Relaxed point defects in ZnCdSSe (I212121)

Each is one defect in a periodic cell, named by the atoms that it adds and removes. Nearby atoms may have rearranged, and its site needn't be the most stable one. Unless it was free, the lattice is the bulk crystal's, which may come from another functional.

One S vacancy (Cd12S11Se12Zn12, charge +2), relaxed in r2SCAN:
47
Lattice="8.6963 2.8945 5.6917 8.6963 -2.8945 -5.6917 0 11.5779 0" pbc="T T T"
Zn 8.628 -1.462 -4.186
Zn 8.653 4.298 -4.147
S 9.898 0.066 -2.934
S 7.389 8.683 -2.851
S 7.339 2.892 -2.849
S 9.899 5.719 -2.767
Zn 2.937 1.406 -1.555
Zn 8.654 1.487 -1.551
Zn 14.496 1.498 -1.54
Cd 11.594 4.291 -1.476
Cd 5.776 4.382 -1.488
Zn 2.923 7.239 -1.491
Zn 8.63 7.249 -1.518
Cd 5.787 10.144 -1.499
Cd 11.172 10.505 -1.157
Zn 14.881 6.814 -1.139
Se 7.3 0.118 0.001
Se 1.443 0.215 -0.001
Se 13.094 0.174 -0.027
Se 4.313 2.731 -0.01
Se 10.133 2.689 -0.009
Se 15.941 2.729 -0.022
Se 13.011 5.949 -0.004
Se 1.436 5.99 0.003
Se 7.247 5.951 0.008
Se 4.398 8.508 0.02
Se 10.139 8.465 -0.008
Se 15.998 8.563 -0.012
Zn 6.185 1.87 1.125
Cd 2.469 9.751 1.142
Zn 11.62 1.442 1.488
Cd 14.474 4.299 1.477
Cd 2.899 4.387 1.467
Cd 8.787 4.404 1.455
Zn 5.802 7.181 1.529
Zn 11.639 7.274 1.543
Cd 14.486 10.114 1.489
Cd 8.744 10.103 1.552
S 12.877 2.864 2.831
S 7.128 2.959 2.844
S 4.507 5.788 2.84
S 10.395 5.788 2.84
S 7.128 8.615 2.837
S 10.365 11.576 2.842
S 12.875 8.714 2.852
Cd 8.747 13.053 4.132
Cd 8.788 7.173 4.226

One S vacancy (Cd12S11Se12Zn12, charge -2), relaxed in r2SCAN:
47
Lattice="8.6963 2.8945 5.6917 8.6963 -2.8945 -5.6917 0 11.5779 0" pbc="T T T"
Zn 8.591 4.392 -4.274
Zn 8.784 -1.473 -4.172
S 9.931 5.788 -2.945
S 7.408 8.683 -2.858
S 9.919 0.005 -2.764
S 7.412 2.894 -2.848
Cd 12.164 10.075 -2.104
Zn 14.142 7.015 -1.827
Cd 5.805 4.429 -1.576
Cd 11.504 4.343 -1.538
Zn 2.895 7.253 -1.544
Zn 8.781 7.263 -1.546
Zn 2.859 1.427 -1.413
Zn 8.581 1.391 -1.419
Zn 14.487 1.469 -1.449
Cd 5.827 10.106 -1.402
Se 15.761 8.426 -0.192
Se 10.332 8.637 -0.233
Se 4.332 2.874 -0.077
Se 12.99 0.177 -0.01
Se 10.113 2.699 0.005
Se 15.996 2.717 0.026
Se 1.417 5.981 -0.018
Se 7.302 5.968 -0.04
Se 4.293 8.511 0.002
Se 13.031 5.798 0.068
Se 7.056 0.254 0.186
Se 1.64 11.62 0.218
Cd 8.747 10.117 1.311
Zn 5.789 7.216 1.435
Zn 11.56 7.251 1.393
Cd 14.516 10.149 1.389
Zn 11.587 1.43 1.536
Cd 2.808 4.338 1.526
Cd 8.699 4.339 1.497
Cd 14.503 4.25 1.573
Zn 5.405 1.667 1.846
Cd 3.511 10.195 2.115
S 7.145 8.628 2.744
S 4.515 5.788 2.839
S 10.346 5.786 2.835
S 12.842 8.716 2.757
S 10.262 11.575 2.84
S 7.135 2.94 2.934
S 12.845 2.856 2.925
Cd 8.707 7.229 4.181
Cd 8.748 13.04 4.366

One Se vacancy (Cd12S12Se11Zn12, charge +2), relaxed in r2SCAN:
47
Lattice="8.6963 2.8945 5.6917 8.6963 -2.8945 -5.6917 0 11.5779 0" pbc="T T T"
Zn 8.701 4.32 -4.179
Zn 8.387 -1.179 -3.85
S 7.403 2.895 -2.854
S 9.993 0.031 -2.827
S 9.944 5.785 -2.826
S 7.392 8.659 -2.824
Zn 3.208 1.703 -1.872
Zn 14.452 1.43 -1.509
Zn 8.692 1.491 -1.504
Cd 5.792 4.338 -1.467
Cd 11.6 4.312 -1.461
Zn 2.886 7.222 -1.523
Zn 8.699 7.246 -1.474
Zn 14.519 7.243 -1.462
Cd 11.583 10.14 -1.452
Cd 5.805 10.15 -1.423
Se 16.036 2.651 -0.068
Se 7.285 0.172 0.007
Se 13.037 0.175 -0.001
Se 4.279 2.681 0.007
Se 10.134 2.732 -0.001
Se 1.449 5.987 0.001
Se 7.234 5.969 -0.007
Se 13.051 5.952 -0.006
Se 4.345 8.503 -0.021
Se 10.161 8.5 -0.01
Se 15.945 8.543 0.053
Cd 14.574 4.326 1.387
Cd 8.689 4.351 1.435
Zn 5.797 1.423 1.454
Zn 11.587 1.467 1.461
Cd 2.892 4.389 1.468
Zn 5.817 7.229 1.518
Zn 11.611 7.248 1.492
Cd 8.717 10.089 1.463
Cd 14.439 10.143 1.492
Cd 3.157 9.845 1.815
S 7.04 2.918 2.801
S 12.927 2.869 2.793
S 4.527 5.79 2.845
S 10.292 5.804 2.811
S 10.348 11.594 2.827
S 7.067 8.7 2.853
S 12.864 8.674 2.856
S 4.538 11.613 2.874
Cd 8.426 12.747 3.883
Cd 8.721 7.294 4.206

One Se vacancy (Cd12S12Se11Zn12, charge -2), relaxed in r2SCAN:
47
Lattice="8.6963 2.8945 5.6917 8.6963 -2.8945 -5.6917 0 11.5779 0" pbc="T T T"
Zn 8.663 4.406 -4.223
Zn 9.048 -1.841 -4.021
S 7.395 2.906 -2.866
S 9.977 0.028 -2.799
S 9.939 5.777 -2.826
S 7.32 8.655 -2.728
Zn 14.557 1.437 -1.525
Zn 8.706 1.486 -1.495
Cd 11.613 4.422 -1.479
Zn 8.612 7.147 -1.487
Zn 2.94 7.293 -1.478
Zn 14.615 7.362 -1.515
Cd 11.615 10.088 -1.521
Cd 5.655 4.183 -1.445
Cd 5.701 10.092 -1.369
Se 16.186 8.72 -0.157
Se 4.126 2.488 -0.074
Se 13.076 0.13 -0.028
Se 7.249 0.175 0.006
Se 16.183 2.488 0.028
Se 10.168 2.756 0.017
Se 1.454 5.938 0.002
Se 7.075 5.936 0.007
Se 13.195 5.971 0.01
Se 10.132 8.467 -0.023
Se 4.077 8.724 0.173
Cd 14.664 4.198 1.391
Cd 14.586 10.069 1.431
Cd 2.221 10.811 1.397
Zn 5.743 1.439 1.523
Zn 11.633 1.384 1.496
Cd 2.922 4.287 1.467
Cd 8.622 4.35 1.474
Zn 11.649 7.233 1.482
Zn 5.655 7.352 1.491
Cd 8.731 10.134 1.496
S 12.966 2.854 2.747
S 7.064 2.859 2.834
S 10.326 5.794 2.761
S 12.904 8.691 2.849
S 4.505 11.523 2.807
S 10.344 11.563 2.84
S 4.515 5.792 2.865
S 7.087 8.663 2.85
Zn 11.245 3.946 4.013
Cd 8.719 7.176 4.209
Cd 9.36 13.703 4.267

One Se vacancy (Cd12S12Se11Zn12, charge -1, atomic moments summing to 0.5 μB), relaxed in r2SCAN:
47
Lattice="8.6963 2.8945 5.6917 8.6963 -2.8945 -5.6917 0 11.5779 0" pbc="T T T"
Zn 8.666 4.416 -4.235
Zn 8.928 -1.749 -4.1
S 7.418 2.906 -2.872
S 9.965 5.843 -2.888
S 9.996 -0.036 -2.837
S 7.37 8.63 -2.778
Zn 2.685 1.146 -1.575
Zn 14.549 1.422 -1.531
Zn 8.719 1.451 -1.527
Cd 5.697 4.215 -1.46
Cd 11.615 4.437 -1.532
Zn 8.65 7.156 -1.472
Zn 2.931 7.302 -1.489
Zn 14.545 7.341 -1.539
Cd 11.614 10.071 -1.472
Cd 5.759 10.084 -1.4
Se 16.131 8.695 -0.163
Se 13.066 0.139 -0.017
Se 7.266 0.175 0.003
Se 4.196 2.531 -0.035
Se 16.126 2.53 0.032
Se 10.174 2.764 -0.042
Se 7.108 5.94 0.005
Se 1.456 5.951 -0.002
Se 13.153 5.967 0.012
Se 10.127 8.466 0.028
Se 4.127 8.71 0.137
Cd 2.297 10.726 1.236
Cd 14.612 4.235 1.427
Cd 8.632 4.326 1.445
Cd 14.549 10.054 1.436
Zn 11.602 1.411 1.473
Cd 2.915 4.305 1.467
Zn 11.623 7.192 1.518
Zn 5.678 7.338 1.494
Cd 8.728 10.156 1.529
Zn 5.787 1.425 1.553
S 12.924 2.847 2.791
S 10.305 5.727 2.831
S 4.442 11.526 2.765
S 7.134 2.842 2.886
S 4.527 5.782 2.853
S 7.074 8.673 2.855
S 12.878 8.679 2.856
S 10.327 11.625 2.871
Cd 8.704 7.201 4.221
Cd 9.272 13.587 4.426

One Cd vacancy (Cd11S12Se12Zn12, charge -1, atomic moments summing to 0.7 μB), relaxed in r2SCAN:
47
Lattice="8.6963 2.8945 5.6917 8.6963 -2.8945 -5.6917 0 11.5779 0" pbc="T T T"
Zn 8.685 -1.448 -4.193
Zn 8.712 4.326 -4.181
S 9.975 -0.022 -2.842
S 7.438 2.861 -2.815
S 9.974 5.802 -2.842
S 7.419 8.679 -2.847
Zn 14.511 7.177 -1.558
Zn 2.862 7.305 -1.596
Zn 2.897 1.446 -1.521
Zn 14.497 1.435 -1.515
Cd 11.597 4.35 -1.481
Cd 5.807 4.359 -1.499
Zn 8.694 1.382 -1.434
Zn 8.77 7.297 -1.445
Cd 11.517 10.045 -1.372
Cd 5.871 10.165 -1.399
Se 1.426 0.159 -0.023
Se 13.044 0.168 -0.004
Se 4.39 2.688 -0.01
Se 10.168 2.728 0.013
Se 15.959 2.757 -0.038
Se 1.463 5.958 -0.021
Se 7.242 5.958 0
Se 13.008 5.993 0.014
Se 4.337 8.5 -0.024
Se 15.954 8.488 -0.013
Se 9.942 8.665 0.149
Se 7.374 11.642 0.134
Zn 11.502 7.332 1.437
Zn 5.855 1.367 1.512
Cd 2.888 4.304 1.469
Cd 8.696 4.339 1.48
Cd 14.499 4.358 1.463
Zn 5.797 7.256 1.545
Cd 2.912 10.136 1.465
Cd 14.512 10.124 1.467
Zn 11.6 1.416 1.58
S 10.288 11.524 2.728
S 4.496 5.765 2.838
S 10.318 5.81 2.841
S 7.051 8.731 2.757
S 12.87 8.681 2.828
S 7.083 2.878 2.854
S 12.918 2.9 2.865
S 4.49 11.587 2.877
Cd 8.651 7.341 4.104
Cd 8.765 12.928 4.123

One Zn vacancy (Cd12S12Se12Zn11, charge -1, atomic moments summing to 0.7 μB), relaxed in r2SCAN:
47
Lattice="8.6963 2.8945 5.6917 8.6963 -2.8945 -5.6917 0 11.5779 0" pbc="T T T"
Zn 8.676 4.336 -4.196
S 9.925 0.017 -2.889
S 9.949 5.794 -2.852
S 7.431 8.668 -2.878
S 7.415 2.894 -2.839
Zn 2.86 1.366 -1.473
Zn 8.768 1.432 -1.534
Zn 14.522 1.444 -1.48
Cd 5.785 4.322 -1.474
Cd 11.581 4.362 -1.49
Zn 2.905 7.243 -1.502
Zn 8.615 7.249 -1.537
Zn 14.491 7.238 -1.529
Cd 5.88 10.055 -1.513
Cd 11.51 10.203 -1.548
Se 13.044 0.139 -0.002
Se 7.258 0.171 -0.005
Se 1.294 0.327 0.035
Se 16.054 2.616 -0.008
Se 4.326 2.719 0.002
Se 10.144 2.753 0.022
Se 7.227 5.942 0.027
Se 13.094 5.917 0.015
Se 1.459 5.956 0.007
Se 10.155 8.482 -0.036
Se 15.939 8.52 -0.028
Se 4.297 8.568 0.036
Cd 2.776 10.234 1.434
Zn 5.779 1.426 1.495
Zn 11.631 1.453 1.497
Cd 14.586 4.242 1.475
Cd 8.683 4.338 1.523
Zn 11.61 7.226 1.498
Zn 5.781 7.253 1.506
Cd 8.729 10.126 1.45
Cd 14.532 10.142 1.54
Cd 2.869 4.311 1.562
S 7.053 2.865 2.839
S 10.342 5.785 2.836
S 7.087 8.681 2.835
S 4.48 11.57 2.842
S 10.333 11.587 2.841
S 12.903 2.875 2.865
S 4.54 5.804 2.869
S 12.863 8.674 2.85
Cd 8.705 7.213 4.223
Cd 8.749 13.072 4.239

One interstitial S atom (Cd12S13Se12Zn12, charge -2), relaxed in r2SCAN:
49
Lattice="8.6963 2.8945 5.6917 8.6963 -2.8945 -5.6917 0 11.5779 0" pbc="T T T"
Zn 8.732 -1.45 -4.183
Zn 8.762 4.349 -4.23
S 7.686 2.902 -2.852
S 9.968 5.862 -2.927
S 9.961 -0.064 -2.767
S 4.397 2.888 -2.848
S 7.47 8.683 -2.849
Zn 3.014 1.561 -1.6
Cd 11.505 4.323 -1.59
Zn 14.524 7.22 -1.607
Zn 8.755 1.457 -1.469
Zn 14.48 1.462 -1.505
Cd 5.791 4.341 -1.459
Zn 8.732 7.243 -1.512
Zn 2.868 7.355 -1.532
Cd 5.833 10.074 -1.458
Cd 11.611 10.051 -1.482
Se 13.021 5.936 -0.331
Se 13.021 0.154 -0.063
Se 7.221 5.978 -0.057
Se 7.231 0.198 0.004
Se 1.511 0.255 -0.029
Se 10.182 2.724 0.041
Se 1.483 5.963 -0.043
Se 10.207 8.434 0.023
Se 15.935 8.496 -0.014
Se 15.919 2.707 0.05
Se 4.325 8.53 0.056
Se 4.32 2.763 0.33
Cd 8.602 4.306 1.437
Cd 14.495 4.347 1.449
Cd 8.714 10.095 1.373
Cd 14.53 10.188 1.449
Zn 11.567 1.325 1.529
Zn 5.782 7.222 1.498
Cd 2.918 10.214 1.474
Zn 5.826 1.475 1.602
Cd 2.805 4.371 1.596
Zn 11.709 7.121 1.602
S 4.532 5.793 2.847
S 9.991 5.794 2.847
S 7.091 8.695 2.754
S 12.841 8.975 2.806
S 4.56 11.581 2.842
S 10.175 11.575 2.842
S 12.841 2.599 2.878
S 7.097 2.891 2.928
Cd 8.595 7.284 4.251
Cd 8.72 13.067 4.305

One interstitial S atom (Cd12S13Se12Zn12, charge -1, atomic moments summing to 0.7 μB), relaxed in r2SCAN:
49
Lattice="8.6963 2.8945 5.6917 8.6963 -2.8945 -5.6917 0 11.5779 0" pbc="T T T"
Zn 8.746 -1.454 -4.195
Zn 8.801 4.353 -4.196
S 10.017 5.84 -2.865
S 7.488 8.686 -2.85
S 10.012 -0.045 -2.831
S 4.403 2.896 -2.847
S 7.677 2.899 -2.849
Zn 2.924 1.478 -1.674
Zn 8.798 1.445 -1.499
Zn 14.448 1.452 -1.517
Cd 11.555 4.322 -1.493
Cd 5.873 4.422 -1.532
Zn 8.745 7.247 -1.505
Zn 14.526 7.261 -1.526
Zn 2.861 7.367 -1.526
Cd 5.837 10.059 -1.462
Cd 11.601 10.063 -1.477
Se 13.016 0.15 -0.052
Se 1.474 5.972 -0.053
Se 13.038 5.965 -0.142
Se 1.491 0.22 -0.046
Se 7.259 0.182 -0.035
Se 15.926 2.68 0.021
Se 7.229 6.007 -0.028
Se 4.321 8.538 0.046
Se 10.184 8.467 0.04
Se 15.959 8.507 0.029
Se 4.34 2.725 0.138
Se 10.171 2.716 0.051
Cd 8.583 4.293 1.432
Cd 8.673 10.093 1.421
Zn 11.557 1.317 1.523
Zn 5.829 1.43 1.522
Cd 14.572 4.269 1.526
Cd 2.857 4.366 1.492
Zn 5.753 7.235 1.51
Cd 2.909 10.203 1.473
Cd 14.535 10.206 1.454
Zn 11.62 7.21 1.668
S 4.505 5.792 2.843
S 9.992 5.793 2.843
S 7.034 8.7 2.806
S 12.848 8.97 2.826
S 4.552 11.581 2.844
S 10.174 11.578 2.845
S 12.848 2.612 2.858
S 7.037 2.883 2.88
Cd 8.581 7.292 4.256
Cd 8.676 13.069 4.265

One interstitial Se atom (Cd12S12Se13Zn12, charge -2), relaxed in r2SCAN:
49
Lattice="8.6963 2.8945 5.6917 8.6963 -2.8945 -5.6917 0 11.5779 0" pbc="T T T"
Zn 8.737 -1.454 -4.171
Zn 8.771 4.355 -4.236
S 7.735 2.903 -2.852
S 9.966 5.87 -2.932
S 9.96 -0.073 -2.761
Se 4.441 2.882 -2.846
S 7.468 8.683 -2.849
Cd 11.479 4.311 -1.597
Zn 14.524 7.217 -1.606
Zn 8.763 1.449 -1.464
Zn 2.979 1.518 -1.547
Zn 14.466 1.451 -1.531
Zn 8.739 7.248 -1.522
Zn 2.861 7.374 -1.535
Cd 5.827 10.072 -1.458
Cd 11.628 10.058 -1.498
Cd 5.84 4.381 -1.403
Se 13.007 5.928 -0.367
Se 13.023 0.155 -0.07
Se 1.485 5.972 -0.052
Se 1.498 0.225 -0.011
Se 7.218 0.206 -0.003
Se 10.182 2.714 0.049
Se 15.946 2.673 0.013
Se 7.248 6.008 -0.023
Se 10.199 8.461 0.008
Se 15.924 8.491 -0.005
Se 4.325 8.528 0.06
Se 4.302 2.776 0.372
Cd 8.615 4.297 1.447
Cd 14.549 4.309 1.389
Cd 8.694 10.107 1.368
Cd 14.525 10.191 1.449
Zn 11.561 1.306 1.528
Zn 5.769 7.233 1.517
Cd 2.935 10.206 1.49
Zn 5.823 1.477 1.604
Cd 2.778 4.387 1.609
Zn 11.68 7.166 1.555
S 4.523 5.796 2.847
S 9.992 5.798 2.848
S 7.091 8.699 2.756
S 12.829 9.001 2.806
S 4.57 11.579 2.844
S 10.155 11.574 2.839
S 12.825 2.571 2.881
S 7.099 2.887 2.924
Cd 8.603 7.295 4.241
Cd 8.701 13.054 4.305

One interstitial Se atom (Cd12S12Se13Zn12, charge -1, atomic moments summing to 0.7 μB), relaxed in r2SCAN:
49
Lattice="8.6963 2.8945 5.6917 8.6963 -2.8945 -5.6917 0 11.5779 0" pbc="T T T"
Zn 8.75 -1.46 -4.176
Zn 8.821 4.364 -4.202
S 7.73 2.901 -2.852
S 10.023 5.847 -2.865
S 10.018 -0.051 -2.831
Se 4.439 2.893 -2.841
S 7.48 8.684 -2.848
Zn 2.877 1.422 -1.64
Zn 8.813 1.436 -1.497
Zn 14.44 1.45 -1.535
Cd 11.542 4.315 -1.49
Cd 5.933 4.467 -1.502
Zn 8.751 7.251 -1.519
Zn 14.522 7.255 -1.523
Zn 2.854 7.396 -1.531
Cd 5.83 10.057 -1.459
Cd 11.62 10.069 -1.493
Se 13.025 5.966 -0.163
Se 13.019 0.154 -0.062
Se 1.48 5.982 -0.066
Se 1.473 0.189 -0.026
Se 7.249 0.19 -0.046
Se 15.953 2.651 -0.005
Se 7.256 6.038 0.001
Se 10.17 8.497 0.022
Se 15.947 8.499 0.04
Se 10.173 2.707 0.059
Se 4.323 8.534 0.054
Se 4.326 2.721 0.163
Cd 8.589 4.285 1.439
Cd 8.649 10.103 1.416
Zn 11.549 1.293 1.521
Zn 5.827 1.433 1.521
Cd 14.631 4.225 1.497
Cd 2.844 4.374 1.489
Zn 5.741 7.237 1.529
Cd 2.928 10.197 1.488
Cd 14.527 10.21 1.452
Zn 11.581 7.262 1.634
S 4.492 5.791 2.845
S 9.987 5.795 2.843
S 7.032 8.702 2.807
S 12.833 9 2.824
S 4.565 11.58 2.845
S 10.147 11.58 2.841
S 12.83 2.581 2.859
S 7.036 2.882 2.878
Cd 8.586 7.304 4.25
Cd 8.65 13.057 4.268

S in place of one Cd atom (Cd11S13Se12Zn12, charge +2), loosely relaxed in r2SCAN:
48
Lattice="8.6963 2.8945 5.6917 8.6963 -2.8945 -5.6917 0 11.5779 0" pbc="T T T"
Zn 8.669 -1.429 -4.27
Zn 8.727 4.303 -4.156
S 9.985 -0.028 -2.915
S 7.411 8.707 -2.897
S 7.433 2.846 -2.815
S 9.95 5.814 -2.807
Zn 8.871 1.486 -1.601
Zn 8.559 7.211 -1.574
Zn 2.912 1.428 -1.502
Zn 14.498 1.455 -1.524
Cd 5.848 4.33 -1.458
Cd 11.582 4.332 -1.498
Zn 2.888 7.225 -1.526
Zn 14.477 7.26 -1.486
Cd 5.764 10.037 -1.53
Cd 11.587 10.23 -1.48
Se 1.431 0.171 -0.036
Se 13.088 0.161 0.006
Se 4.464 2.614 -0.009
Se 10.158 2.718 0.017
Se 15.91 2.783 -0.035
Se 1.468 5.944 -0.005
Se 7.249 5.969 0.029
Se 12.951 6.034 -0.007
Se 4.282 8.538 -0.005
Se 15.992 8.459 -0.011
Se 9.939 8.69 0.138
Se 7.438 11.524 0.161
Cd 2.956 4.288 1.399
Cd 14.472 4.403 1.448
S 8.652 10.114 1.447
Cd 14.53 10.077 1.438
Zn 11.697 1.501 1.476
Cd 8.706 4.337 1.487
Zn 5.687 7.186 1.454
Cd 2.832 10.15 1.481
Zn 5.747 1.451 1.695
Zn 11.62 7.242 1.654
S 4.485 5.759 2.836
S 6.972 8.643 2.789
S 10.402 11.627 2.784
S 7.098 2.887 2.865
S 12.933 2.917 2.863
S 10.319 5.784 2.869
S 12.917 8.691 2.877
S 4.445 11.561 2.907
Cd 8.693 7.268 4.191
Cd 8.721 12.986 4.195

Cd in place of one S atom (Cd13S11Se12Zn12, charge +4), relaxed in r2SCAN:
48
Lattice="8.6963 2.8945 5.6917 8.6963 -2.8945 -5.6917 0 11.5779 0" pbc="T T T"
Zn 8.605 -1.442 -4.2
Zn 8.59 4.347 -4.118
S 9.872 0.074 -2.935
S 7.275 2.929 -2.85
S 7.41 8.667 -2.867
S 9.85 5.701 -2.709
Zn 8.779 1.671 -1.714
Cd 5.795 10.149 -1.71
Zn 2.922 1.411 -1.557
Zn 2.771 7.163 -1.586
Zn 14.478 1.504 -1.52
Zn 8.614 7.265 -1.483
Cd 11.551 4.292 -1.43
Cd 5.747 4.401 -1.43
Cd 11.181 10.51 -1.185
Zn 14.89 6.811 -0.985
Se 7.311 0.14 0.047
Se 1.442 0.249 0.014
Se 13.091 0.166 -0.026
Se 4.292 2.717 0.002
Se 10.079 2.688 0.028
Se 15.901 2.755 -0.005
Se 7.239 5.969 0.033
Se 12.968 5.961 0.013
Se 4.346 8.523 0.047
Se 10.17 8.462 -0.028
Se 15.996 8.613 0.005
Se 1.426 6.035 0.064
Zn 6.203 1.992 1.13
Cd 2.287 9.73 1.147
Zn 11.634 1.437 1.449
Cd 5.732 10.216 1.441
Cd 14.436 4.323 1.477
Cd 2.905 4.376 1.48
Cd 8.781 4.443 1.486
Cd 14.456 10.122 1.499
Zn 5.771 7.05 1.565
Zn 11.646 7.299 1.563
Cd 8.949 10.073 1.591
S 12.839 2.883 2.813
S 10.404 5.812 2.845
S 7.131 3.014 2.868
S 4.453 5.781 2.897
S 7.101 8.647 2.894
S 12.87 8.734 2.886
S 10.37 11.657 2.889
Cd 8.719 13.118 4.156
Cd 8.918 7.079 4.398

Cd in place of one S atom (Cd13S11Se12Zn12, charge -2), relaxed in r2SCAN:
48
Lattice="8.6963 2.8945 5.6917 8.6963 -2.8945 -5.6917 0 11.5779 0" pbc="T T T"
Zn 8.67 -1.478 -4.236
Zn 8.675 4.25 -4.142
Cd 11.31 7.435 -3.757
S 9.835 0.098 -2.95
S 7.41 8.666 -2.854
S 7.365 2.838 -2.817
S 9.838 5.605 -2.7
Cd 11.744 10.041 -2.334
Cd 5.808 4.45 -1.623
Zn 2.927 1.368 -1.512
Zn 14.437 1.457 -1.462
Zn 14.832 6.834 -1.474
Zn 2.945 7.302 -1.492
Zn 8.731 7.269 -1.463
Zn 8.617 1.39 -1.441
Cd 11.628 4.317 -1.445
Cd 5.849 10.063 -1.345
Se 12.936 0.051 -0.161
Se 4.34 2.865 -0.152
Se 10.268 8.633 -0.163
Se 1.363 0.135 -0.103
Se 10.155 2.667 0.006
Se 15.899 2.728 0.017
Se 13.136 5.86 0.044
Se 1.44 5.968 -0.038
Se 7.207 6 -0.034
Se 16.002 8.441 0.044
Se 7.159 0.233 0.124
Se 4.231 8.597 0.123
Cd 8.801 4.46 1.381
Zn 11.643 7.329 1.365
Cd 8.707 10.069 1.399
Cd 14.504 10.186 1.357
Zn 11.639 1.338 1.468
Cd 2.872 4.365 1.454
Zn 5.754 7.264 1.494
Cd 14.455 4.239 1.604
Zn 5.555 1.952 1.785
S 10.524 5.761 2.737
Cd 5.038 11.244 2.663
S 7.208 3.154 2.848
S 4.501 5.782 2.829
S 7.367 8.355 2.811
S 12.868 8.779 2.76
S 10.298 11.544 2.817
S 12.879 2.746 2.905
Cd 8.607 12.976 4.111
Cd 8.915 6.993 4.252

Cd in place of one S atom (Cd13S11Se12Zn12, charge +3, atomic moments summing to 0.5 μB), relaxed in r2SCAN:
48
Lattice="8.6963 2.8945 5.6917 8.6963 -2.8945 -5.6917 0 11.5779 0" pbc="T T T"
Zn 8.625 -1.448 -4.21
Zn 8.633 4.322 -4.152
S 9.879 0.065 -2.924
S 7.318 2.915 -2.85
S 7.41 8.667 -2.88
S 9.877 5.712 -2.753
Zn 2.922 1.415 -1.558
Zn 8.7 1.569 -1.615
Cd 5.805 10.127 -1.624
Zn 14.486 1.499 -1.537
Cd 11.556 4.28 -1.459
Cd 5.763 4.381 -1.457
Zn 2.863 7.227 -1.522
Zn 8.623 7.251 -1.505
Cd 11.216 10.477 -1.203
Zn 14.803 6.866 -1.112
Se 7.289 0.097 0.031
Se 1.443 0.228 -0.003
Se 13.09 0.178 -0.023
Se 4.3 2.722 -0.003
Se 10.105 2.678 0.017
Se 15.927 2.746 -0.028
Se 7.253 5.946 0.016
Se 12.977 5.931 0.014
Se 1.442 6.014 0.025
Se 4.406 8.536 0.042
Se 10.174 8.451 -0.033
Se 15.982 8.572 -0.006
Zn 6.142 1.885 1.184
Cd 2.474 9.858 1.27
Zn 11.628 1.442 1.484
Cd 14.472 4.313 1.475
Cd 2.894 4.378 1.476
Cd 8.776 4.402 1.479
Zn 5.803 7.113 1.534
Cd 8.872 10.075 1.544
Cd 14.467 10.112 1.487
Zn 11.643 7.278 1.56
Cd 5.386 10.573 1.781
S 12.868 2.881 2.826
S 10.382 5.803 2.844
S 7.101 8.662 2.83
S 7.132 2.967 2.868
S 4.482 5.79 2.859
S 12.873 8.725 2.878
S 10.365 11.61 2.866
Cd 8.739 13.064 4.168
Cd 8.829 7.161 4.291

Cd in place of one S atom (Cd13S11Se12Zn12, charge -1, atomic moments summing to 0.5 μB), relaxed in r2SCAN:
48
Lattice="8.6963 2.8945 5.6917 8.6963 -2.8945 -5.6917 0 11.5779 0" pbc="T T T"
Zn 8.713 -1.47 -4.19
Zn 8.642 4.256 -4.156
S 9.838 0.072 -2.829
S 7.375 2.841 -2.79
S 9.899 5.648 -2.807
S 7.442 8.681 -2.844
Cd 11.911 10.381 -1.947
Cd 5.828 4.45 -1.579
Zn 2.894 7.175 -1.605
Zn 2.905 1.42 -1.505
Cd 11.597 4.281 -1.484
Zn 14.753 6.884 -1.507
Zn 8.809 7.294 -1.53
Zn 8.556 1.39 -1.358
Zn 14.519 1.527 -1.413
Cd 5.876 10.109 -1.363
Se 10.382 8.65 -0.256
Se 1.397 0.136 -0.058
Se 4.291 2.907 -0.123
Se 7.324 5.98 -0.066
Se 4.358 8.373 -0.095
Se 13.062 0.219 0.049
Se 10.149 2.659 0.018
Se 15.993 2.774 0.038
Se 13.13 5.807 -0.002
Se 1.414 5.974 -0.041
Se 15.959 8.442 0.015
Se 7.061 0.239 0.228
Zn 11.655 7.259 1.322
Cd 8.751 10.084 1.289
Cd 8.751 4.369 1.422
Cd 2.77 9.92 1.422
Cd 14.54 10.147 1.44
Cd 2.791 4.382 1.496
Zn 5.823 7.166 1.465
Zn 11.597 1.416 1.571
Cd 14.476 4.245 1.601
Zn 5.27 2.088 1.935
Cd 4.742 11.225 2.636
S 10.455 5.759 2.72
S 7.312 8.455 2.736
S 12.872 8.684 2.718
S 4.528 5.757 2.829
S 10.277 11.528 2.816
S 12.88 2.808 2.948
S 7.131 3.062 2.886
Cd 8.87 7.085 4.181
Cd 8.631 12.976 4.16

Cd in place of one Se atom (Cd13S12Se11Zn12, charge +4), relaxed in r2SCAN:
48
Lattice="8.6963 2.8945 5.6917 8.6963 -2.8945 -5.6917 0 11.5779 0" pbc="T T T"
Zn 8.731 4.339 -4.153
Zn 8.37 -1.173 -3.741
S 10.008 0.018 -2.809
S 7.466 2.914 -2.795
S 9.966 5.783 -2.811
S 7.398 8.639 -2.801
Zn 3.335 1.703 -1.829
Zn 14.318 1.398 -1.496
Zn 8.725 1.468 -1.485
Cd 11.594 4.288 -1.497
Zn 2.909 7.215 -1.489
Zn 8.713 7.22 -1.495
Cd 5.813 4.316 -1.437
Zn 14.512 7.223 -1.446
Cd 5.84 10.106 -1.363
Cd 11.553 10.121 -1.415
Se 13.036 0.121 0.044
Se 7.332 0.154 0.028
Se 10.226 2.656 -0.009
Se 15.954 2.702 0.024
Se 13.054 5.895 -0.013
Se 1.484 5.998 0.048
Se 7.18 6.031 -0.032
Se 4.336 8.507 0.007
Se 10.147 8.453 0.014
Se 4.32 2.689 0.066
Se 15.919 8.491 0.093
Cd 8.722 4.368 1.085
Zn 5.735 1.26 1.405
Zn 11.781 7.383 1.38
Zn 11.648 1.45 1.52
Cd 2.885 4.37 1.495
Zn 5.784 7.243 1.539
Cd 8.756 10.072 1.478
Cd 14.46 10.121 1.537
Cd 14.515 4.476 1.585
Cd 3.158 9.865 1.827
S 12.986 2.848 2.837
S 7.119 2.921 2.833
S 4.532 5.774 2.839
S 7.044 8.724 2.831
S 10.394 11.559 2.835
S 10.303 5.746 2.871
S 12.887 8.649 2.91
S 4.535 11.61 2.932
Cd 8.413 12.551 3.881
Cd 8.817 4.237 4.164
Cd 8.658 7.482 4.262
